Relaxed point defects in Ba2PAgO5 (Pbcm)

Each is one defect in a periodic cell, named by the atoms that it adds and removes. Nearby atoms may have rearranged, and its site needn't be the most stable one. Unless it was free, the lattice is the bulk crystal's, which may come from another functional.

One interstitial P atom (Ag8Ba16O40P9, charge +2, atomic moments summing to 0.7 μB), loosely relaxed in r2SCAN:
73
Lattice="7.0549 -7.5584 0 -7.0549 -7.5584 0 0 0 -11.6401" pbc="T T T"
P -1.157 -9.544 -11.618
Ba 4.619 -5.732 -11.616
O 2.178 -12.137 -11.411
O 2.078 -4.538 -11.303
P -1.177 -2.062 -11.309
O -2.055 -8.406 -11.09
O -1.943 -3.523 -11.019
O 4.85 -8.569 -10.908
O 0.396 -13.632 -10.453
O -0.168 -9.973 -10.519
O 0.196 -5.993 -10.511
O 0.026 -2.091 -10.393
O -2.8 -5.416 -9.377
P -2.165 -4.019 -9.394
Ag -3.74 -7.423 -9.003
O 4.692 -5.524 -8.765
Ba 0.855 -11.644 -8.719
Ag -2.914 -11.05 -8.732
O -4.261 -9.407 -8.716
Ba -0.451 -7.92 -8.721
Ba 6.451 -7.676 -8.666
Ba 1.062 -3.98 -8.743
Ag 3.687 -9.798 -8.645
Ag 3.141 -6.931 -8.63
O 1.988 -8.663 -8.441
O 0.306 -5.992 -7.101
O -0.201 -2.272 -7.09
O -0.381 -10.098 -7.007
O 0.358 -13.621 -6.935
O 4.944 -8.347 -6.405
O -2.005 -8.314 -6.307
O 2.193 -12.098 -6.229
O 2.099 -4.5 -6.196
Ba -4.621 -9.411 -5.904
P 1.199 -5.709 -5.877
P -1.164 -1.919 -5.94
P -1.199 -9.538 -5.83
Ba -2.36 -5.731 -5.782
Ba 4.672 -5.659 -5.798
P 1.263 -13.232 -5.749
Ba 2.391 -9.486 -5.678
O 2.104 -6.88 -5.469
O -2.019 -3.117 -5.492
O -2.175 -10.595 -5.275
O -4.918 -6.852 -5.279
O -0.218 -9.152 -4.696
O 0.238 -5.433 -4.704
O -0.296 -1.467 -4.745
O 0.346 -12.819 -4.583
Ag -3.375 -7.717 -3.098
O -2.592 -5.699 -3.106
Ba -0.487 -3.587 -3.13
Ag 3.347 -11.442 -2.967
Ba 0.714 -7.373 -2.972
Ag 3.151 -3.908 -2.952
Ba -0.769 -11.152 -2.9
O -4.628 -9.465 -2.904
O 2.698 -9.435 -2.851
Ag 3.855 -7.635 -2.902
Ba -6.54 -7.414 -2.899
O 4.442 -5.63 -2.933
O 0.247 -5.328 -1.271
O 0.194 -12.931 -1.183
O -0.319 -9.064 -1.187
O -0.808 -1.985 -1.123
O -5.03 -6.954 -0.559
Ba -2.373 -6.019 -0.491
O -2.058 -10.705 -0.429
O 2.012 -6.898 -0.445
Ba 2.307 -9.505 -0.168
P 1.208 -13.288 -0.077
Ba -4.548 -9.53 -0.087
P 1.133 -5.692 -0.054

O in place of one Ag atom (Ag7Ba16O41P8, charge -1), loosely relaxed in r2SCAN:
72
Lattice="7.0549 -7.5584 0 -7.0549 -7.5584 0 0 0 -11.6401" pbc="T T T"
Ba 2.463 -9.439 -11.487
Ba -2.456 -5.694 -11.434
O 2.073 -12.094 -11.277
O -2 -8.348 -11.22
O 5.023 -8.282 -11.243
O 2.077 -4.518 -11.244
O 0.31 -13.679 -10.463
O -0.224 -2.265 -10.46
O -0.301 -10.026 -10.44
O 0.285 -6.076 -10.448
Ba 0.984 -11.672 -8.729
Ag -3.145 -11.223 -8.731
O 2.932 -9.835 -8.732
O -4.527 -9.659 -8.73
O 1.987 -8.652 -8.73
Ba -0.658 -7.908 -8.729
Ba 6.277 -7.8 -8.732
Ag -3.875 -7.699 -8.73
Ag 3.13 -6.927 -8.731
O -2.688 -6.036 -8.733
O 4.688 -5.591 -8.732
Ba 0.715 -4.03 -8.731
O 0.309 -13.679 -7
O -0.302 -10.028 -7.023
O 0.286 -6.076 -7.011
O -0.223 -2.263 -7.002
O 2.074 -12.095 -6.185
O -2 -8.349 -6.242
O 5.023 -8.281 -6.22
O 2.079 -4.519 -6.22
Ba 2.461 -9.44 -5.979
Ba -2.457 -5.697 -6.023
P 1.184 -13.289 -5.797
Ba -4.594 -9.474 -5.805
P -1.13 -9.546 -5.823
P 1.181 -5.705 -5.814
Ba 4.676 -5.657 -5.793
P -1.148 -1.922 -5.819
O -2.068 -3.097 -5.453
O -4.958 -6.887 -5.352
O 2.102 -6.864 -5.385
O -2.073 -10.648 -5.299
O -0.148 -9.173 -4.693
O 0.235 -12.942 -4.632
O 0.251 -5.355 -4.639
O -0.247 -1.596 -4.613
Ag 3.172 -11.358 -2.914
Ba -0.629 -11.161 -2.913
O -4.391 -9.332 -2.91
O 2.642 -9.328 -2.907
Ag 3.864 -7.59 -2.909
Ag -3.2 -7.55 -2.914
Ba -6.343 -7.41 -2.912
Ba 0.717 -7.414 -2.911
O 4.464 -5.569 -2.91
O -2.658 -5.538 -2.921
Ag 3.258 -3.798 -2.91
Ba -0.767 -3.659 -2.91
O 0.236 -12.94 -1.19
O 0.247 -5.357 -1.181
O -0.245 -1.596 -1.208
O -0.149 -9.172 -1.13
O -2.073 -10.648 -0.522
O -4.956 -6.885 -0.472
O 2.1 -6.864 -0.436
O -2.068 -3.097 -0.373
P 1.185 -13.289 -0.026
Ba -4.595 -9.474 -0.015
P -1.13 -9.545 0.001
P 1.179 -5.705 -0.007
Ba 4.674 -5.66 -0.027
P -1.148 -1.922 -0.004

O in place of one Ag atom (Ag7Ba16O41P8, charge -3), relaxed in r2SCAN:
72
Lattice="7.0549 -7.5584 0 -7.0549 -7.5584 0 0 0 -11.6401" pbc="T T T"
P 1.138 -13.203 -11.637
Ba 4.622 -5.574 -11.566
Ba 2.497 -9.37 -11.533
O 2.086 -12.012 -11.403
O 5.028 -8.156 -11.376
O 2.051 -4.467 -11.365
O -1.923 -8.314 -11.269
Ba -2.489 -5.598 -11.135
O -0.146 -2.016 -10.579
O -0.242 -10.053 -10.521
O 0.313 -13.44 -10.369
O 0.281 -6.003 -10.428
O 2.013 -8.942 -8.772
O -2.754 -6.604 -8.775
Ba 1.701 -11.538 -8.724
Ag -3.871 -8.228 -8.747
Ba -0.473 -8.036 -8.744
Ba 6.36 -7.665 -8.725
Ag 3.081 -7.244 -8.735
O 4.513 -5.759 -8.715
Ag 3.443 -3.996 -8.723
O -2.67 -3.853 -8.657
Ba -0.071 -3.892 -8.739
O 2.156 -2.4 -8.728
O 0.33 -13.453 -7.086
O 0.283 -6 -7.051
O -0.213 -10.039 -6.954
O -0.147 -2.026 -6.879
Ba -2.497 -5.565 -6.439
O -1.923 -8.315 -6.241
O 5.027 -8.165 -6.086
O 2.04 -4.466 -6.086
O 2.082 -12.009 -6.04
Ba 2.509 -9.381 -5.908
Ba 4.612 -5.584 -5.886
P 1.145 -13.209 -5.812
Ba -4.598 -9.454 -5.802
P -1.086 -9.525 -5.807
P 1.125 -5.667 -5.81
P -1.125 -1.802 -5.719
O -5.037 -6.861 -5.442
O 2.035 -6.847 -5.401
O -2.016 -3.017 -5.422
O -2.066 -10.612 -5.298
O 0.158 -12.941 -4.657
O -0.137 -9.171 -4.635
O 0.157 -5.377 -4.647
O -0.262 -1.526 -4.477
Ag 3.103 -11.286 -2.873
Ba -0.672 -11.159 -2.923
O -4.357 -9.275 -2.916
O 2.64 -9.243 -2.943
Ag -3.18 -7.484 -2.873
Ag 3.858 -7.508 -2.914
Ba 0.69 -7.376 -2.916
Ba -6.266 -7.329 -2.906
O 4.425 -5.495 -2.906
Ba -0.868 -3.688 -2.913
Ag 3.219 -3.749 -2.912
O -2.777 -5.467 -2.771
O -0.268 -1.533 -1.344
O 0.163 -12.927 -1.159
O -0.119 -9.185 -1.199
O 0.178 -5.362 -1.185
O -2.072 -10.61 -0.567
O -5.054 -6.865 -0.359
O 2.045 -6.843 -0.432
O -2.021 -3.013 -0.376
P -1.128 -1.796 -0.097
Ba -4.603 -9.459 -0.026
P -1.09 -9.532 -0.043
P 1.136 -5.664 -0.018

O in place of one Ag atom (Ag7Ba16O41P8, charge -2, atomic moments summing to 0.9 μB), loosely relaxed in r2SCAN:
72
Lattice="7.0549 -7.5584 0 -7.0549 -7.5584 0 0 0 -11.6401" pbc="T T T"
Ba 2.464 -9.374 -11.565
Ba 4.611 -5.59 -11.597
O 2.095 -12.019 -11.383
O 5.019 -8.183 -11.337
Ba -2.455 -5.609 -11.267
O 2.016 -4.461 -11.302
O -1.954 -8.33 -11.195
O -0.266 -10.07 -10.49
O -0.19 -2.08 -10.517
O 0.306 -13.463 -10.395
O 0.275 -6.047 -10.442
O 2.069 -8.998 -8.757
O -2.623 -6.399 -8.751
Ba 1.479 -11.549 -8.725
O -4.731 -9.82 -8.733
Ag -3.849 -7.986 -8.738
Ba -0.453 -8.018 -8.743
Ba 6.355 -7.656 -8.729
Ag 3.082 -7.257 -8.73
O 4.5 -5.742 -8.716
O -2.666 -4.042 -8.7
Ba 0.245 -3.953 -8.738
Ag 3.602 -3.887 -8.725
O 0.323 -13.481 -7.063
O -0.245 -10.055 -6.977
O 0.274 -6.046 -7.038
O -0.196 -2.088 -6.95
O -1.955 -8.329 -6.292
Ba -2.459 -5.598 -6.268
O 2.094 -12.019 -6.071
O 5.01 -8.191 -6.131
O 2 -4.459 -6.144
Ba 2.465 -9.385 -5.871
Ba 4.603 -5.6 -5.86
P 1.155 -13.209 -5.802
P -1.115 -9.529 -5.83
Ba -4.605 -9.44 -5.809
P 1.117 -5.671 -5.807
P -1.144 -1.829 -5.768
O -5.019 -6.853 -5.42
O 2.043 -6.824 -5.369
O -2.044 -3.031 -5.443
O -2.09 -10.61 -5.308
O -0.176 -9.144 -4.662
O 0.14 -5.364 -4.655
O 0.177 -12.919 -4.647
O -0.253 -1.545 -4.545
Ag 3.126 -11.302 -2.876
Ba -0.693 -11.136 -2.917
O -4.388 -9.276 -2.918
O 2.619 -9.26 -2.933
Ag -3.213 -7.492 -2.886
Ag 3.833 -7.516 -2.911
Ba 0.659 -7.375 -2.911
Ba -6.307 -7.341 -2.912
O 4.413 -5.503 -2.91
Ba -0.837 -3.654 -2.915
Ag 3.214 -3.746 -2.912
O -2.729 -5.484 -2.796
O -0.252 -1.55 -1.284
O 0.178 -12.912 -1.175
O -0.16 -9.153 -1.163
O 0.172 -5.343 -1.18
O -2.093 -10.607 -0.545
O 2.058 -6.82 -0.459
O -5.037 -6.858 -0.384
O -2.045 -3.025 -0.373
P -1.14 -1.825 -0.057
P 1.148 -13.203 -0.013
P -1.117 -9.536 -0.007
Ba -4.605 -9.445 -0.018
P 1.133 -5.667 -0.02

O in place of one Ba atom (Ag8Ba15O41P8, charge -2), loosely relaxed in r2SCAN:
72
Lattice="7.0549 -7.5584 0 -7.0549 -7.5584 0 0 0 -11.6401" pbc="T T T"
P 1.169 -5.73 -11.602
Ba 4.71 -5.614 -11.627
O 2.158 -12.113 -11.474
Ba 2.412 -9.522 -11.38
O 5 -8.24 -11.321
O -2.168 -8.326 -11.21
O 2.027 -4.526 -11.17
O -0.242 -9.819 -10.637
O 0.33 -13.637 -10.517
O 0.253 -6.129 -10.425
O -0.235 -2.157 -10.446
Ag -3.271 -11.139 -8.74
O 2.083 -10.063 -8.741
O -4.639 -9.569 -8.731
O 3.148 -8.989 -8.731
Ba -0.664 -8.044 -8.74
Ag -3.885 -7.643 -8.739
Ba 6.336 -7.608 -8.743
Ag 3.046 -6.912 -8.744
O -2.625 -5.986 -8.746
O 4.572 -5.483 -8.748
Ag -3.929 -4.359 -8.742
Ba 0.557 -3.992 -8.744
O 0.243 -6.124 -7.053
O 0.313 -13.621 -6.973
O -0.253 -2.163 -7.046
O -0.25 -9.825 -6.848
O -2.167 -8.325 -6.264
O 2.026 -4.529 -6.32
Ba 2.405 -9.522 -6.103
O 5.001 -8.237 -6.146
O 2.158 -12.112 -6.03
P 1.165 -5.729 -5.881
Ba 4.705 -5.615 -5.853
P 1.181 -13.263 -5.778
Ba -4.672 -9.475 -5.829
Ba -2.453 -5.735 -5.823
P -1.168 -1.893 -5.836
P -1.221 -9.429 -5.747
O 2.098 -6.879 -5.472
O -2.064 -3.103 -5.521
O -2.113 -10.608 -5.29
O -5.006 -6.913 -5.327
O 0.264 -5.36 -4.682
O 0.222 -12.915 -4.606
O -0.247 -1.64 -4.621
O -0.412 -8.954 -4.524
Ag 3.203 -11.376 -2.913
Ba -0.661 -11.124 -2.92
O -4.459 -9.392 -2.914
O 2.65 -9.356 -2.904
Ag -3.214 -7.633 -2.917
Ag 3.915 -7.623 -2.913
Ba -6.37 -7.401 -2.929
Ba 0.84 -7.371 -2.923
O -2.627 -5.591 -2.924
O 4.438 -5.572 -2.923
Ag 3.22 -3.836 -2.918
Ba -0.735 -3.655 -2.919
O -0.422 -8.948 -1.321
O 0.216 -12.925 -1.242
O 0.259 -5.367 -1.156
O -0.258 -1.626 -1.229
O -2.109 -10.609 -0.547
O -4.998 -6.914 -0.539
O 2.103 -6.877 -0.376
O -2.054 -3.105 -0.314
P 1.186 -13.269 -0.078
P -1.22 -9.427 -0.093
Ba -4.672 -9.472 -0.014
Ba -2.452 -5.734 -0.012
P -1.164 -1.888 -0.005

O in place of one Ba atom (Ag8Ba15O41P8, charge -4), loosely relaxed in r2SCAN:
72
Lattice="7.0549 -7.5584 0 -7.0549 -7.5584 0 0 0 -11.6401" pbc="T T T"
P 1.151 -13.287 -11.615
P 1.117 -5.747 -11.633
Ba 4.692 -5.641 -11.558
O 5.011 -8.273 -11.405
O 2.105 -12.159 -11.227
O -2.302 -8.384 -11.167
O 2.008 -4.574 -11.164
Ba 2.505 -9.49 -10.87
O -0.25 -9.787 -10.805
O 0.225 -13.759 -10.508
O 0.068 -6.035 -10.545
O -0.194 -2.182 -10.539
Ag -3.309 -11.203 -8.724
O -4.719 -9.671 -8.725
O 4.121 -9.733 -8.74
O 1.652 -8.241 -8.748
Ba -0.788 -8.033 -8.747
Ba 6.104 -7.832 -8.729
Ag -4.029 -7.714 -8.722
Ag 2.955 -6.735 -8.738
O -2.685 -6.149 -8.718
O 4.607 -5.515 -8.73
Ag -2.874 -4.142 -8.734
Ba 0.491 -4.042 -8.729
O 0.223 -13.767 -6.948
O 0.077 -6.046 -6.932
O -0.198 -2.187 -6.918
O -0.298 -9.87 -6.789
Ba 2.48 -9.495 -6.642
O -2.26 -8.386 -6.261
O 2.006 -4.575 -6.294
O 2.099 -12.158 -6.231
O 4.994 -8.283 -6.069
Ba 4.686 -5.655 -5.89
P 1.149 -13.29 -5.843
Ba -4.718 -9.517 -5.805
Ba -2.504 -5.772 -5.811
P 1.118 -5.755 -5.836
P -1.294 -9.464 -5.718
P -1.154 -1.916 -5.742
O 2.033 -6.947 -5.511
O -2.004 -3.148 -5.405
O -2.17 -10.663 -5.261
O -5.015 -6.907 -5.324
O 0.242 -12.871 -4.643
O 0.329 -5.381 -4.561
O -0.563 -8.934 -4.473
O -0.254 -1.599 -4.523
Ag 3.175 -11.372 -2.872
Ba -0.641 -11.125 -2.908
O -4.468 -9.433 -2.914
Ag -3.149 -7.716 -2.901
Ag 3.967 -7.681 -2.862
Ba 0.905 -7.46 -2.914
Ba -6.297 -7.336 -2.91
O -2.707 -5.618 -2.905
O 4.494 -5.613 -2.906
Ag 3.235 -3.881 -2.906
Ba -0.754 -3.686 -2.916
O 2.667 -9.373 -2.809
O -0.737 -8.835 -1.447
O 0.339 -5.367 -1.272
O -0.24 -1.61 -1.3
O 0.244 -12.865 -1.174
O -2.187 -10.649 -0.559
O -5.018 -6.906 -0.496
O -1.996 -3.146 -0.41
O 2.027 -6.942 -0.315
P -1.337 -9.414 -0.153
P -1.144 -1.914 -0.081
Ba -4.733 -9.519 -0.009
Ba -2.502 -5.771 -0.021

O in place of one Ba atom (Ag8Ba15O41P8, charge -1, atomic moments summing to 0.9 μB), loosely relaxed in r2SCAN:
72
Lattice="7.0549 -7.5584 0 -7.0549 -7.5584 0 0 0 -11.6401" pbc="T T T"
P 1.202 -5.712 -11.604
Ba 4.727 -5.62 -11.612
O -2.164 -8.34 -11.191
O 4.894 -8.289 -11.198
O 2.256 -12.174 -11.099
O 2.086 -4.538 -11.148
O -0.282 -9.906 -10.656
O 0.285 -13.713 -10.59
O -0.28 -2.225 -10.489
O 0.277 -6.126 -10.437
O 1.853 -10.044 -8.948
Ag 2.797 -11.973 -8.811
Ag -3.247 -11.222 -8.763
Ag 3.175 -7.177 -8.76
O 4.537 -5.616 -8.796
O -4.59 -9.603 -8.735
Ba -0.577 -8.107 -8.746
Ag -3.834 -7.683 -8.738
Ba 6.412 -7.671 -8.737
O -2.744 -5.929 -8.731
Ba 0.613 -4.002 -8.739
O 2.826 -9.185 -8.342
O 0.27 -6.125 -7.044
O -0.297 -2.234 -6.997
O 0.269 -13.692 -6.913
O -0.24 -9.868 -6.823
O 2.255 -12.167 -6.454
O -2.153 -8.331 -6.303
O 4.908 -8.276 -6.25
O 2.086 -4.546 -6.333
P 1.276 -13.216 -5.881
Ba -2.366 -5.724 -5.863
P 1.194 -5.717 -5.875
Ba 4.71 -5.627 -5.888
Ba -4.691 -9.449 -5.82
P -1.235 -9.44 -5.753
P -1.223 -1.865 -5.819
Ba 2.31 -9.581 -5.729
O 2.092 -6.88 -5.426
O -2.082 -3.067 -5.377
O -2.142 -10.603 -5.289
O -4.921 -6.834 -5.348
O 0.503 -12.63 -4.674
O 0.294 -5.296 -4.69
O -0.315 -1.46 -4.631
O -0.431 -8.948 -4.527
Ag 3.252 -11.423 -2.891
Ba -0.693 -11.096 -2.929
O -4.512 -9.392 -2.926
O 2.607 -9.391 -2.872
Ag -3.218 -7.647 -2.922
Ag 3.88 -7.632 -2.904
Ba -6.344 -7.252 -2.943
Ba 0.758 -7.297 -2.913
O -2.559 -5.613 -2.909
O 4.51 -5.602 -2.936
Ag 3.232 -3.85 -2.926
Ba -0.678 -3.552 -2.923
O -0.416 -8.954 -1.304
O 0.48 -12.659 -1.198
O 0.303 -5.295 -1.151
O -0.342 -1.441 -1.212
O -2.158 -10.602 -0.592
O -4.921 -6.849 -0.535
O 2.106 -6.875 -0.404
O -2.082 -3.072 -0.441
P -1.248 -9.452 -0.099
P 1.271 -13.238 -0.002
Ba -4.694 -9.459 -0.031
Ba 2.319 -9.543 -0.015
Ba -2.352 -5.739 -0.001
P -1.225 -1.863 -0.013

O in place of one Ba atom (Ag8Ba15O41P8, charge -3, atomic moments summing to 0.9 μB), loosely relaxed in r2SCAN:
72
Lattice="7.0549 -7.5584 0 -7.0549 -7.5584 0 0 0 -11.6401" pbc="T T T"
P 1.171 -13.284 -11.636
P 1.128 -5.74 -11.622
Ba 4.696 -5.632 -11.591
O 4.999 -8.266 -11.375
O 2.141 -12.161 -11.265
O 2.014 -4.565 -11.158
Ba 2.467 -9.527 -11.14
O -2.284 -8.373 -11.123
O -0.238 -9.78 -10.795
O 0.256 -13.735 -10.509
O 0.116 -6.067 -10.506
O -0.233 -2.194 -10.492
O 1.818 -8.509 -8.754
Ba -0.68 -8.041 -8.756
Ag -3.307 -11.214 -8.721
O 3.911 -9.66 -8.741
O -4.683 -9.645 -8.717
Ba 6.178 -7.761 -8.727
Ag -3.95 -7.697 -8.719
Ag 2.979 -6.868 -8.742
O -2.632 -6.085 -8.723
O 4.561 -5.554 -8.731
Ag -3.108 -4.106 -8.74
Ba 0.512 -4.034 -8.727
O 0.132 -6.085 -6.975
O -0.248 -2.204 -6.963
O 0.248 -13.741 -6.944
O -0.293 -9.878 -6.829
Ba 2.427 -9.534 -6.394
O -2.224 -8.372 -6.29
O 2.012 -4.568 -6.299
O 2.13 -12.157 -6.194
O 4.972 -8.276 -6.101
Ba 4.687 -5.652 -5.852
P 1.166 -13.285 -5.822
Ba -4.709 -9.499 -5.81
Ba -2.484 -5.781 -5.781
P 1.129 -5.751 -5.85
P -1.182 -1.914 -5.772
P -1.274 -9.462 -5.745
O 2.043 -6.932 -5.483
O -2.05 -3.135 -5.428
O -2.159 -10.646 -5.275
O -5.007 -6.908 -5.313
O 0.256 -12.865 -4.629
O 0.291 -5.371 -4.608
O -0.269 -1.606 -4.563
O -0.505 -8.947 -4.515
Ag 3.175 -11.384 -2.86
Ba -0.66 -11.113 -2.906
O -4.487 -9.43 -2.915
Ag -3.19 -7.699 -2.903
Ba 0.861 -7.435 -2.915
Ba -6.33 -7.348 -2.91
O -2.677 -5.613 -2.911
O 4.47 -5.613 -2.908
Ag 3.222 -3.875 -2.904
Ba -0.756 -3.659 -2.92
Ag 3.925 -7.672 -2.844
O 2.634 -9.382 -2.749
O -0.734 -8.817 -1.427
O -0.247 -1.62 -1.259
O 0.259 -12.86 -1.186
O 0.306 -5.352 -1.231
O -2.183 -10.631 -0.544
O -5.009 -6.91 -0.509
O -2.029 -3.137 -0.381
O 2.036 -6.925 -0.343
P -1.334 -9.401 -0.135
Ba -2.479 -5.787 -0.056
Ba -4.725 -9.5 -0.002
P -1.162 -1.913 -0.049

O in place of one P atom (Ag8Ba16O41P7, charge +1), loosely relaxed in r2SCAN:
72
Lattice="7.0549 -7.5584 0 -7.0549 -7.5584 0 0 0 -11.6401" pbc="T T T"
Ba -4.65 -9.428 -11.628
P 1.124 -5.667 -11.605
Ba -2.468 -5.628 -11.619
O -2.068 -8.258 -11.243
O 4.966 -8.31 -11.225
O 2.037 -4.489 -11.207
O 0.279 -13.67 -10.627
O -0.221 -9.778 -10.485
O -0.275 -2.298 -10.464
O 0.177 -5.984 -10.43
O 2.748 -11.753 -10.262
Ba 0.531 -11.603 -8.79
Ag -3.167 -11.275 -8.759
O -4.367 -9.503 -8.752
Ba 6.419 -7.764 -8.8
O 4.493 -5.743 -8.766
Ba -0.715 -7.777 -8.732
Ag -3.833 -7.468 -8.675
Ag 3.317 -7.55 -8.686
Ba 0.744 -4.009 -8.719
Ag -3.338 -3.788 -8.607
O 2.709 -9.573 -8.529
O -2.648 -5.685 -8.54
O -0.175 -2.166 -7.099
O 0.233 -13.601 -7.011
O -0.205 -9.801 -6.996
O 0.256 -6.06 -7.002
O 2.116 -12.092 -6.339
O -2.074 -8.308 -6.277
O 4.989 -8.268 -6.328
O 2.063 -4.511 -6.227
P -1.178 -1.909 -5.956
P 1.19 -13.228 -5.861
Ba -4.598 -9.471 -5.824
P -1.153 -9.458 -5.83
P 1.166 -5.695 -5.814
Ba 4.619 -5.688 -5.827
Ba 2.395 -9.48 -5.746
Ba -2.413 -5.767 -5.676
O -2.095 -3.138 -5.748
O -2.04 -10.65 -5.424
O -4.997 -6.87 -5.435
O 2.076 -6.863 -5.395
O 0.321 -12.806 -4.659
O -0.358 -1.634 -4.68
O -0.279 -9.068 -4.621
O 0.25 -5.335 -4.625
Ba -6.405 -7.384 -2.981
Ag 3.218 -11.39 -2.887
Ba -0.721 -11.122 -2.928
O -4.454 -9.359 -2.893
O 2.655 -9.376 -2.877
Ag 3.863 -7.607 -2.902
Ba 0.733 -7.358 -2.876
O -2.653 -5.585 -2.868
O 4.433 -5.578 -2.914
Ag 3.198 -3.824 -2.899
Ba -0.691 -3.584 -2.895
Ag -3.259 -7.602 -2.836
O 0.112 -12.986 -1.188
O -0.272 -9.106 -1.225
O 0.25 -5.322 -1.184
O -0.226 -1.512 -1.179
O -5.069 -6.689 -0.531
O -2.048 -3.069 -0.502
O -2.075 -10.629 -0.39
O 2.016 -6.874 -0.319
O 1.05 -13.21 -0.119
Ba 2.446 -9.499 0.001
P -1.171 -9.44 -0.019
Ba 4.551 -5.697 -0.013
P -1.165 -1.907 -0.023

O in place of one P atom (Ag8Ba16O41P7, charge -1, atomic moments summing to 1.7 μB), loosely relaxed in r2SCAN:
72
Lattice="7.0549 -7.5584 0 -7.0549 -7.5584 0 0 0 -11.6401" pbc="T T T"
Ba -4.617 -9.416 -11.615
P -1.162 -9.424 -11.615
P 1.134 -5.672 -11.638
Ba 4.582 -5.643 -11.607
O 4.912 -8.303 -11.274
O 2.03 -4.487 -11.235
O 2.18 -12.074 -11.136
O -2.054 -8.297 -11.077
O -0.171 -9.813 -10.504
O 0.217 -6.016 -10.451
O -0.319 -2.247 -10.43
O -0.356 -13.445 -10.196
Ba 0.7 -11.646 -8.798
O 2.647 -9.595 -8.758
Ag -3.194 -3.779 -8.762
Ag -3.277 -11.304 -8.674
O -4.458 -9.528 -8.742
Ba -0.684 -7.786 -8.735
Ba 6.222 -7.785 -8.705
Ag 3.098 -7.557 -8.704
Ag -3.838 -7.527 -8.714
O -2.616 -5.793 -8.71
Ba 0.681 -3.973 -8.737
O 4.216 -5.788 -8.555
O -0.239 -9.829 -7.007
O 0.252 -6.013 -7.007
O 0.248 -13.648 -6.942
O -0.232 -2.241 -6.929
O 2.083 -12.082 -6.252
O -2.057 -8.277 -6.246
O 4.961 -8.285 -6.2
O 2.068 -4.481 -6.214
P 1.167 -13.227 -5.782
P -1.157 -9.455 -5.829
Ba 2.437 -9.481 -5.827
Ba -4.648 -9.425 -5.79
Ba -2.424 -5.664 -5.831
P 1.169 -5.662 -5.82
Ba 4.627 -5.669 -5.806
P -1.161 -1.869 -5.757
O -2.06 -10.622 -5.398
O 2.063 -6.85 -5.413
O -4.991 -6.825 -5.299
O -2.046 -3.061 -5.345
O 0.265 -12.784 -4.613
O -0.244 -9.073 -4.642
O 0.257 -5.309 -4.629
O -0.274 -1.46 -4.567
O -4.396 -9.472 -3.061
O -2.546 -5.621 -3.063
Ag -3.212 -7.658 -2.961
Ag 3.217 -11.451 -2.937
Ba -0.71 -11.055 -2.891
O 2.635 -9.388 -2.928
Ag 3.888 -7.66 -2.899
Ba 0.736 -7.328 -2.917
O 4.522 -5.645 -2.862
Ag 3.255 -3.912 -2.936
Ba -0.682 -3.549 -2.896
Ba -6.395 -7.184 -2.755
O 0.604 -12.395 -1.185
O -0.331 -8.976 -1.196
O -4.337 -7.189 -1.218
O 0.235 -5.323 -1.201
O -0.236 -1.511 -1.152
O -2.055 -3.091 -0.463
O -2.07 -10.588 -0.413
O 2.033 -6.856 -0.397
O 1.226 -12.97 -0.056
Ba 2.409 -9.484 -0.062
Ba -2.488 -5.741 -0.077
P -1.197 -1.896 -0.006

O in place of one P atom (Ag8Ba16O41P7, charge -2, atomic moments summing to 0.9 μB), loosely relaxed in r2SCAN:
72
Lattice="7.0549 -7.5584 0 -7.0549 -7.5584 0 0 0 -11.6401" pbc="T T T"
Ba -4.6 -9.414 -11.634
P -1.145 -9.433 -11.61
P 1.132 -5.683 -11.634
Ba 4.597 -5.642 -11.547
O 4.882 -8.312 -11.265
O 2.029 -4.509 -11.214
O 2.217 -12.038 -11.143
O -2.033 -8.314 -11.06
O -0.139 -9.807 -10.508
O 0.214 -6.027 -10.449
O -0.345 -2.252 -10.435
O -0.418 -13.4 -10.144
Ba 0.703 -11.675 -8.828
O 2.651 -9.624 -8.771
Ag -3.198 -3.811 -8.768
Ag -3.293 -11.313 -8.656
O -4.468 -9.534 -8.718
Ba -0.68 -7.781 -8.737
Ba 6.219 -7.75 -8.728
Ag 3.065 -7.587 -8.697
Ag -3.847 -7.533 -8.713
O -2.604 -5.817 -8.702
Ba 0.658 -3.953 -8.733
O 4.133 -5.808 -8.496
O -0.229 -9.841 -7.035
O 0.263 -6.011 -7.018
O 0.239 -13.641 -6.918
O -0.216 -2.223 -6.921
O 2.085 -12.087 -6.256
O -2.045 -8.282 -6.274
O 4.945 -8.285 -6.228
O 2.076 -4.481 -6.216
P -1.146 -9.46 -5.86
P 1.167 -13.223 -5.765
Ba 2.44 -9.49 -5.849
Ba -4.656 -9.424 -5.751
Ba -2.423 -5.658 -5.785
P 1.179 -5.665 -5.829
Ba 4.636 -5.689 -5.801
P -1.159 -1.845 -5.762
O -2.048 -10.626 -5.423
O 2.072 -6.854 -5.421
O -4.993 -6.824 -5.29
O -2.031 -3.046 -5.344
O -0.239 -9.08 -4.668
O 0.282 -12.766 -4.59
O 0.267 -5.317 -4.639
O -0.299 -1.404 -4.567
O -4.519 -9.615 -3.068
O -2.506 -5.54 -3.083
Ag 3.272 -11.389 -2.968
Ba -0.761 -11.052 -2.907
O 2.605 -9.354 -2.942
Ag -3.165 -7.725 -2.942
Ag 3.882 -7.654 -2.897
Ba 0.725 -7.326 -2.935
Ag 3.21 -4.006 -2.934
Ba -0.607 -3.517 -2.91
O 4.559 -5.665 -2.842
Ba -6.302 -7.172 -2.703
O 0.675 -12.287 -1.218
O -0.338 -8.972 -1.204
O 0.242 -5.329 -1.2
O -4.385 -7.209 -1.114
O -0.27 -1.481 -1.149
O -2.069 -3.091 -0.485
O -2.038 -10.607 -0.407
O 2.026 -6.868 -0.401
Ba -2.533 -5.78 -0.158
O 1.26 -12.893 -0.096
Ba 2.409 -9.463 -0.075
P -1.222 -1.897 -0.012
